Relaxed point defects in LiCu3P4Y8O8 (P63mc)

Each is one defect in a periodic cell, named by the atoms that it adds and removes. Nearby atoms may have rearranged, and its site needn't be the most stable one. Unless it was free, the lattice is the bulk crystal's, which may come from another functional.

Cu in place of one P atom (Cu19Li6O48P23Y48, charge -3, atomic moments summing to 0.7 μB), relaxed in r2SCAN:
144
Lattice="11.6319 6.7157 0 0 13.4314 0 0 0 14.099" pbc="T T T"
O 3.897 4.485 0.831
O 1.935 7.81 0.828
O 5.795 7.849 0.833
O 9.578 7.903 0.813
O 0.009 11.07 0.818
O 7.732 11.204 0.832
O 9.697 14.529 0.831
O 2.046 14.604 0.819
O 5.835 14.566 0.828
O 0.001 4.518 0.987
O 7.719 4.455 0.987
O 3.908 11.176 0.985
Y 1.979 5.594 1.421
Y 5.799 5.632 1.429
Y 0.003 8.922 1.43
Y 3.854 8.918 1.425
Y 7.725 8.972 1.436
Y 9.654 12.309 1.429
Y 5.836 12.351 1.424
Y 7.776 15.637 1.422
Y 3.907 15.684 1.43
Y 9.846 5.691 1.498
Y 11.625 8.778 1.495
Y 1.808 12.386 1.475
Li 0 4.455 3.135
Li 7.775 4.489 3.134
Li 3.868 11.198 3.132
P 3.872 6.706 3.52
Cu 11.624 6.719 3.537
P 7.757 13.444 3.52
P 1.962 3.359 3.557
P 5.828 3.366 3.567
Cu 3.896 4.478 3.558
P -0.001 6.701 3.567
P 7.715 6.732 3.557
Cu 1.933 7.798 3.56
Cu 5.786 7.847 3.559
Cu 9.63 7.876 3.554
P 1.961 10.021 3.557
P 5.807 10.079 3.568
P 9.657 10.105 3.557
Cu 0.032 11.107 3.555
Cu 7.727 11.216 3.56
P 3.93 13.439 3.557
Cu 9.701 14.536 3.558
Cu 2.03 14.57 3.556
Cu 5.842 14.575 3.56
P 9.705 16.77 3.557
Y 9.763 5.647 5.544
Y 11.622 8.873 5.547
Y 1.912 5.553 5.621
Y 5.87 5.593 5.613
Y 3.854 8.998 5.618
Y 1.887 12.341 5.571
Y 5.767 12.31 5.619
Y 9.723 12.268 5.613
Y 7.779 15.716 5.62
Y 0.003 8.928 5.673
Y 7.73 8.969 5.668
Y 3.901 15.68 5.674
O 0.001 4.493 6.212
O 3.895 4.472 6.236
O 7.741 4.469 6.21
O 1.926 7.817 6.239
O 5.806 7.853 6.235
O 3.888 11.187 6.216
O 7.734 11.193 6.235
O 9.707 14.538 6.236
O 5.825 14.57 6.239
O 9.583 7.9 6.269
O 0.011 11.08 6.263
O 2.039 14.598 6.262
O 1.945 5.575 7.902
O 5.832 5.614 7.901
O 9.708 5.608 7.884
O 11.628 8.936 7.886
O 3.854 8.961 7.903
O 1.928 12.318 7.899
O 5.799 12.329 7.903
O 9.685 12.289 7.901
O 7.776 15.676 7.902
O 3.909 2.257 8.066
O 7.712 8.978 8.068
O 11.631 15.632 8.066
Y 1.901 1.101 8.459
Y 3.895 4.52 8.469
Y 7.779 4.494 8.46
Y 1.964 7.798 8.472
Y 5.768 7.829 8.468
Y 9.72 7.819 8.46
Y 3.855 11.205 8.469
Y 7.736 11.236 8.468
Y 11.63 11.164 8.461
Y 5.86 14.546 8.472
Y 9.664 14.514 8.468
Y 11.629 17.948 8.459
Li 3.883 2.244 10.226
Li 7.743 8.961 10.226
Li 11.63 15.661 10.226
P 1.931 3.354 10.61
P 5.834 3.372 10.607
Cu 1.936 5.584 10.604
Cu 5.829 5.602 10.605
Cu 9.692 5.599 10.616
P 3.875 6.716 10.57
P 7.756 6.715 10.611
P 11.628 6.717 10.577
Cu 3.864 8.961 10.604
Cu 11.628 8.954 10.617
P 1.934 10.081 10.612
P 5.791 10.087 10.611
P 9.694 10.071 10.611
Cu 1.937 12.313 10.615
Cu 5.804 12.32 10.604
Cu 9.695 12.299 10.605
P 3.868 13.431 10.612
P 7.753 13.433 10.57
P 11.628 13.408 10.607
Cu 7.764 15.679 10.604
P 9.692 16.797 10.61
Y 1.956 1.132 12.701
Y 3.895 4.454 12.671
Y 1.907 7.833 12.668
Y 5.825 7.863 12.672
Y 9.666 7.85 12.702
Y 7.735 11.17 12.672
Y 9.722 14.547 12.671
Y 5.802 14.58 12.668
Y 11.629 17.885 12.701
Y 7.774 4.491 12.761
Y 3.859 11.203 12.751
Y 11.63 11.17 12.759
O 3.913 2.261 13.229
O 7.71 8.98 13.229
O 11.63 15.626 13.229
O 1.94 5.57 13.265
O 5.837 5.613 13.266
O 9.693 5.599 13.288
O 3.851 8.966 13.267
O 11.629 8.954 13.286
O 1.941 12.31 13.277
O 5.793 12.328 13.266
O 9.69 12.286 13.266
O 7.779 15.681 13.265

Cu in place of one Y atom (Cu19Li6O48P24Y47, charge -2), loosely relaxed in r2SCAN:
144
Lattice="11.6319 6.7157 0 0 13.4314 0 0 0 14.099" pbc="T T T"
O 1.938 1.118 0.829
O 3.878 4.477 0.83
O 1.94 7.833 0.83
O 5.81 7.831 0.836
O 9.695 7.834 0.83
O 0 11.2 0.837
O 7.753 11.192 0.831
O 5.822 14.546 0.836
O 9.692 14.55 0.831
O -0.001 4.477 0.875
O 3.878 11.193 0.983
O 7.755 17.906 0.983
Y 3.865 2.245 1.426
Y 0 2.263 1.444
Y 1.917 5.582 1.444
Y 5.771 5.609 1.404
Y 9.729 5.629 1.405
Y 0.002 8.938 1.425
Y 3.867 8.907 1.405
Y 7.769 8.959 1.426
Y 1.904 12.344 1.404
Y 5.862 12.325 1.405
Y 9.715 12.297 1.444
Y 7.765 15.622 1.405
Li 3.878 11.192 3.131
Li 7.755 17.907 3.131
P 0.002 0.008 3.532
P 1.957 3.347 3.464
P 0.002 6.732 3.465
P 3.871 6.709 3.529
P 7.749 6.715 3.531
Cu 5.809 7.828 3.521
P 1.936 10.078 3.531
P 5.814 10.063 3.533
P 9.679 10.061 3.464
Cu 0.001 11.2 3.521
P 3.889 13.431 3.53
P 7.764 13.425 3.533
Cu 5.822 14.546 3.521
Cu 9.698 14.553 3.55
P 5.822 16.778 3.533
P 9.701 16.795 3.531
Cu 3.881 4.469 3.555
Cu 1.933 7.84 3.556
Cu 9.686 7.836 3.558
Cu 7.753 11.185 3.551
Cu 1.946 14.55 3.554
Li 0 4.476 3.902
Y 5.842 5.571 5.601
Y 9.66 5.584 5.6
Y 7.719 8.932 5.647
Y 3.869 8.987 5.602
Y 1.976 12.3 5.601
Y 5.79 12.289 5.599
Y 3.914 15.646 5.645
Y 7.763 15.703 5.598
Y 11.63 15.712 5.646
Y 0.003 2.228 5.696
Y 1.951 5.598 5.696
Y 9.684 12.315 5.694
O 0.001 4.477 5.893
O 3.93 4.395 6.174
O 7.753 4.476 6.182
O 5.804 7.826 6.206
O 9.6 7.827 6.174
O 1.895 7.918 6.174
O 7.702 11.114 6.177
O 0.002 11.208 6.206
O 3.879 11.191 6.181
O 2.033 14.544 6.175
O 5.83 14.543 6.207
O 9.735 14.633 6.177
O 2.276 5.792 7.817
O 11.63 8.56 7.817
O 9.352 12.508 7.817
O 5.838 5.589 7.874
O 3.884 8.976 7.874
O 1.956 12.294 7.875
O 5.79 12.307 7.873
O 7.746 15.693 7.872
O 9.676 19.008 7.873
O 7.716 8.931 8.034
O 0 8.999 8.033
O 3.916 15.646 8.031
Y 3.9 4.512 8.44
Y 1.983 7.839 8.44
Y 9.711 7.792 8.44
Y 7.726 11.228 8.442
Y 1.918 14.51 8.44
Y 9.647 14.556 8.442
Y 7.753 4.478 8.477
Y 5.764 7.804 8.453
Y 3.876 11.19 8.476
Y 0 11.253 8.453
Y 5.866 14.521 8.455
Cu 11.627 11.195 9.81
Li 7.747 8.949 10.16
Li 0 8.962 10.161
Li 3.884 15.665 10.17
Cu 1.98 5.622 10.518
Cu 11.63 8.904 10.518
Cu 9.646 12.339 10.522
P 1.95 3.35 10.604
P 5.819 3.362 10.609
Cu 5.823 5.59 10.609
Cu 9.683 5.591 10.61
P 3.898 6.73 10.61
P 7.749 6.708 10.607
Cu 3.876 8.965 10.609
P 1.941 10.079 10.607
P 5.808 10.076 10.609
P 9.678 10.069 10.602
Cu 1.947 12.307 10.61
Cu 5.805 12.307 10.61
P 3.874 13.424 10.609
P 7.726 13.447 10.607
P 11.627 13.446 10.603
Cu 7.752 15.681 10.61
P 9.686 16.793 10.609
P 11.628 20.12 10.611
Y 1.945 1.148 12.664
Y 0.001 4.478 12.728
Y 3.857 4.452 12.664
Y 7.751 4.48 12.716
Y 1.907 7.833 12.665
Y 5.843 7.85 12.669
Y 9.679 7.859 12.665
Y 0.001 11.163 12.669
Y 3.873 11.189 12.716
Y 7.768 11.174 12.665
Y 9.718 14.544 12.664
Y 5.793 14.566 12.668
O 1.931 5.593 13.273
O 5.833 5.587 13.269
O 3.879 8.974 13.27
O 7.755 8.957 13.252
O 11.628 8.964 13.273
O 1.957 12.3 13.269
O 5.792 12.302 13.271
O 9.701 12.305 13.273
O 3.877 15.667 13.252
O 7.754 15.694 13.271
O 11.628 15.669 13.252
O 9.675 19.013 13.271
